Relaxed structures: Fm-3m LiBr(110) on Fd-3m Si(110)

1 cell of LiBr(110) on 1 of Si(110), with [1-10] along [1-10]; the film is strained by −0.2% and −0.2% in the plane and +0.3% along its normal. The learned potential PET-MAD placed the film on the substrate, for up to three pairs of terminations. DFT then relaxed up to 6 Å on each side of the interface, with the rest of the substrate held and the rest of the film rigid, and the same atoms of each slab alone.

The interface (10 Br, 2 H, 10 Li and 24 Si atoms), relaxed in r2SCAN+rVV10:
46
Lattice="3.8403 0 0 0 5.431 0 0 0 56" pbc="T T F"
H 0.008 2.223 7.129
H 1.932 4.58 7.129
Si 1.927 0.02 8.345
Si 0.008 1.355 8.346
Si 0.006 2.723 10.245
Si 1.927 4.077 10.244
Si 1.922 0.004 12.159
Si 0.004 1.359 12.158
Si 0 2.716 14.072
Si 1.92 4.073 14.072
Si 1.92 0 15.993
Si 0 1.358 15.993
Si 0 2.716 17.913
Si 1.92 4.073 17.913
Si 1.92 0 19.833
Si 0 1.358 19.833
Si 0 2.716 21.753
Si 1.92 4.073 21.753
Si 1.92 0 23.673
Si 0 1.358 23.673
Si 3.84 2.721 25.599
Si 1.919 4.081 25.598
Si 3.839 1.325 27.512
Si 1.919 5.412 27.532
Si 3.838 2.936 29.202
Si 1.918 4.245 29.569
Br 3.836 1.849 31.509
Li 3.836 4.698 31.599
Li 1.914 1.966 33.46
Br 1.914 4.652 33.521
Br 3.834 1.936 35.375
Li 3.834 4.653 35.42
Li 1.914 1.935 37.329
Br 1.914 4.651 37.329
Br 3.834 1.935 39.258
Li 3.834 4.651 39.258
Li 1.914 1.935 41.187
Br 1.914 4.651 41.187
Br 3.834 1.935 43.116
Li 3.834 4.651 43.116
Li 1.915 1.937 44.941
Br 1.913 4.646 45.028
Br 3.837 1.939 46.912
Li 0.005 4.657 47.139
Li 1.917 1.935 48.541
Br 1.922 4.645 48.916

The strained slab of Fm-3m LiBr(110) alone (10 Br and 10 Li atoms), relaxed in r2SCAN+rVV10:
20
Lattice="3.8403 0 0 0 5.431 0 0 0 30.72" pbc="T T F"
Br 3.83 1.935 6.667
Li 3.828 4.651 7.04
Li 1.911 1.943 8.444
Br 1.908 4.656 8.67
Br 3.829 1.939 10.555
Li 3.83 4.659 10.638
Li 1.909 1.939 12.467
Br 1.909 4.655 12.467
Br 3.829 1.939 14.395
Li 3.829 4.655 14.395
Li 1.909 1.939 16.324
Br 1.909 4.655 16.324
Br 3.829 1.939 18.253
Li 3.829 4.655 18.253
Li 1.91 1.941 20.078
Br 1.909 4.65 20.165
Br 3.833 1.943 22.05
Li 0 4.662 22.277
Li 1.912 1.939 23.679
Br 1.918 4.649 24.053
